Relaxed structures: Tl(0001) on NaCl(001) (rock salt structure)

The metal film is strained to fit the substrate, and the learned potential PET-MAD placed it. DFT then relaxed the substrate's upper half and the film's two nearest planes, with the rest of the film rigid.

The interface (24 Cl, 24 Na and 48 Tl atoms), relaxed in r2SCAN+rVV10:
96
Lattice="3.9366 7.8732 0 -11.8098 7.8732 0 0 0 28.6001" pbc="T T F"
Cl 0.001 0 5.5
Cl -3.935 3.937 5.5
Cl 0.001 3.937 5.5
Cl -7.872 7.873 5.5
Cl -3.935 7.873 5.5
Cl 0.001 7.873 5.5
Cl -7.872 11.81 5.5
Cl -3.935 11.81 5.5
Na -1.966 1.969 5.595
Na -5.903 5.905 5.595
Na -1.966 5.905 5.595
Na 1.97 5.905 5.595
Na -9.84 9.842 5.595
Na -5.903 9.842 5.595
Na -1.966 9.842 5.595
Na -5.903 13.779 5.595
Na 0 0 8.342
Cl -1.968 1.968 8.342
Na -3.937 3.937 8.342
Na 0 3.937 8.342
Cl -5.905 5.905 8.342
Cl -1.968 5.905 8.342
Cl 1.968 5.905 8.342
Na -7.873 7.873 8.342
Na -3.937 7.873 8.342
Na 0 7.873 8.342
Cl -9.841 9.841 8.342
Cl -5.905 9.842 8.342
Cl -1.968 9.842 8.342
Na -7.873 11.81 8.342
Na -3.937 11.81 8.342
Cl -5.905 13.778 8.342
Na -1.965 1.967 11.123
Na -5.904 5.905 11.13
Na -1.968 5.905 11.123
Na 1.967 5.904 11.125
Na -9.845 9.841 11.123
Na -5.901 9.844 11.129
Na -1.973 9.839 11.13
Na -5.905 13.779 11.124
Cl -3.934 3.934 11.182
Cl -0.001 3.938 11.186
Cl -7.876 7.877 11.184
Cl -3.935 7.87 11.187
Cl 0.002 7.875 11.186
Cl 3.936 7.871 11.185
Cl -7.875 11.809 11.184
Cl -3.938 11.815 11.188
Tl -3.018 3.94 14.658
Tl 0.281 5.243 14.742
Tl -2.682 7.236 14.715
Tl -8.85 7.918 14.673
Tl 0.595 8.52 14.695
Tl -8.53 11.219 14.689
Tl -5.255 12.484 14.726
Tl -8.207 14.486 14.728
Tl -0.025 1.989 14.752
Tl -5.94 5.914 14.8
Tl -5.597 9.191 14.792
Tl -2.348 10.516 14.783
Tl -1.862 2.1 17.529
Tl 1.437 3.406 17.531
Tl -4.794 4.056 17.523
Tl -1.536 5.38 17.533
Tl -7.767 6.039 17.54
Tl 1.755 6.689 17.529
Tl -4.475 7.339 17.536
Tl -10.697 7.999 17.528
Tl -1.198 8.655 17.53
Tl -7.442 9.32 17.538
Tl -4.154 10.629 17.545
Tl -7.105 12.597 17.529
Tl 0.003 2.014 20.212
Tl -2.949 3.982 20.212
Tl 0.331 5.294 20.212
Tl -5.902 5.95 20.212
Tl -2.621 7.263 20.212
Tl -8.854 7.919 20.212
Tl 0.659 8.575 20.212
Tl -5.574 9.231 20.212
Tl -2.293 10.543 20.212
Tl -8.526 11.199 20.212
Tl -5.246 12.511 20.212
Tl -8.198 14.48 20.212
Tl -2.075 2.233 22.97
Tl 1.206 3.545 22.97
Tl -5.027 4.201 22.97
Tl -1.747 5.513 22.97
Tl -7.979 6.169 22.97
Tl 1.534 6.825 22.97
Tl -4.699 7.481 22.97
Tl -10.932 8.137 22.97
Tl -1.419 8.794 22.97
Tl -7.651 9.45 22.97
Tl -4.371 10.762 22.97
Tl -7.323 12.73 22.97

The strained film alone (48 Tl atoms), relaxed in r2SCAN+rVV10:
48
Lattice="3.9366 7.8732 0 -11.8098 7.8732 0 0 0 28.6001" pbc="T T F"
Tl -0.024 2.001 14.806
Tl -2.966 3.967 14.796
Tl 0.305 5.288 14.809
Tl -5.929 5.938 14.819
Tl -2.645 7.243 14.809
Tl -8.881 7.906 14.796
Tl 0.638 8.566 14.806
Tl -5.605 9.225 14.823
Tl -2.319 10.524 14.821
Tl -8.555 11.182 14.8
Tl -5.272 12.504 14.808
Tl -8.224 14.461 14.805
Tl -1.858 2.104 17.565
Tl 1.421 3.415 17.565
Tl -4.805 4.07 17.561
Tl -1.532 5.381 17.566
Tl -7.763 6.041 17.564
Tl 1.751 6.697 17.567
Tl -4.483 7.353 17.566
Tl -10.712 8.005 17.561
Tl -1.2 8.66 17.566
Tl -7.441 9.319 17.566
Tl -4.154 10.635 17.568
Tl -7.107 12.597 17.562
Tl 0.003 2.014 20.212
Tl -2.949 3.982 20.212
Tl 0.331 5.294 20.212
Tl -5.902 5.95 20.212
Tl -2.621 7.263 20.212
Tl -8.854 7.919 20.212
Tl 0.659 8.575 20.212
Tl -5.574 9.231 20.212
Tl -2.293 10.543 20.212
Tl -8.526 11.199 20.212
Tl -5.246 12.511 20.212
Tl -8.198 14.48 20.212
Tl -2.075 2.233 22.97
Tl 1.206 3.545 22.97
Tl -5.027 4.201 22.97
Tl -1.747 5.513 22.97
Tl -7.979 6.169 22.97
Tl 1.534 6.825 22.97
Tl -4.699 7.481 22.97
Tl -10.932 8.137 22.97
Tl -1.419 8.794 22.97
Tl -7.651 9.45 22.97
Tl -4.371 10.762 22.97
Tl -7.323 12.73 22.97

The substrate's slab alone (24 Cl and 24 Na atoms), relaxed in r2SCAN+rVV10:
48
Lattice="3.9366 7.8732 0 -11.8098 7.8732 0 0 0 28.6001" pbc="T T F"
Cl 0.001 0 5.5
Cl -3.935 3.937 5.5
Cl 0.001 3.937 5.5
Cl -7.872 7.873 5.5
Cl -3.935 7.873 5.5
Cl 0.001 7.873 5.5
Cl -7.872 11.81 5.5
Cl -3.935 11.81 5.5
Na -1.966 1.969 5.595
Na -5.903 5.905 5.595
Na -1.966 5.905 5.595
Na 1.97 5.905 5.595
Na -9.84 9.842 5.595
Na -5.903 9.842 5.595
Na -1.966 9.842 5.595
Na -5.903 13.779 5.595
Na 0 0 8.342
Cl -1.968 1.968 8.342
Na -3.937 3.937 8.342
Na 0 3.937 8.342
Cl -5.905 5.905 8.342
Cl -1.968 5.905 8.342
Cl 1.968 5.905 8.342
Na -7.873 7.873 8.342
Na -3.937 7.873 8.342
Na 0 7.873 8.342
Cl -9.841 9.841 8.342
Cl -5.905 9.842 8.342
Cl -1.968 9.842 8.342
Na -7.873 11.81 8.342
Na -3.937 11.81 8.342
Cl -5.905 13.778 8.342
Na -1.956 1.976 11.089
Na -5.893 5.913 11.089
Na -1.956 5.913 11.089
Na 1.98 5.913 11.089
Na -9.83 9.849 11.089
Na -5.893 9.849 11.089
Na -1.956 9.849 11.089
Na -5.893 13.786 11.089
Cl -3.926 3.943 11.181
Cl 0.01 3.943 11.181
Cl -11.8 7.88 11.181
Cl -7.863 7.88 11.181
Cl -3.926 7.88 11.181
Cl 0.01 7.88 11.181
Cl -7.863 11.816 11.181
Cl -3.926 11.816 11.181

The strained film alone (48 Tl atoms), relaxed in r2SCAN+rVV10:
48
Lattice="3.9366 7.8732 0 -11.8098 7.8732 0 0 0 28.6001" pbc="T T F"
Tl 0.001 2.009 13.541
Tl -2.951 3.977 13.541
Tl 0.329 5.289 13.541
Tl -5.904 5.945 13.541
Tl -2.623 7.257 13.541
Tl -8.856 7.913 13.541
Tl 0.657 8.57 13.541
Tl -5.576 9.226 13.541
Tl -2.295 10.538 13.541
Tl -8.528 11.194 13.541
Tl -5.248 12.506 13.541
Tl -8.2 14.474 13.541
Tl -1.841 2.05 16.281
Tl 1.44 3.362 16.281
Tl -4.793 4.019 16.281
Tl -1.513 5.331 16.281
Tl -7.745 5.987 16.281
Tl 1.768 6.643 16.281
Tl -4.465 7.299 16.281
Tl -10.698 7.955 16.281
Tl -1.184 8.611 16.281
Tl -7.417 9.267 16.281
Tl -4.137 10.58 16.281
Tl -7.089 12.548 16.281
Tl 0.015 1.97 18.906
Tl -2.937 3.938 18.906
Tl 0.343 5.25 18.906
Tl -5.89 5.906 18.906
Tl -2.609 7.219 18.906
Tl -8.842 7.875 18.906
Tl 0.671 8.531 18.906
Tl -5.562 9.187 18.906
Tl -2.281 10.499 18.906
Tl -8.514 11.155 18.906
Tl -5.234 12.467 18.906
Tl -8.186 14.436 18.906
Tl -2.062 2.188 21.664
Tl 1.218 3.501 21.664
Tl -5.015 4.157 21.664
Tl -1.734 5.469 21.664
Tl -7.967 6.125 21.664
Tl 1.546 6.781 21.664
Tl -4.687 7.437 21.664
Tl -10.92 8.093 21.664
Tl -1.406 8.749 21.664
Tl -7.639 9.406 21.664
Tl -4.359 10.718 21.664
Tl -7.311 12.686 21.664
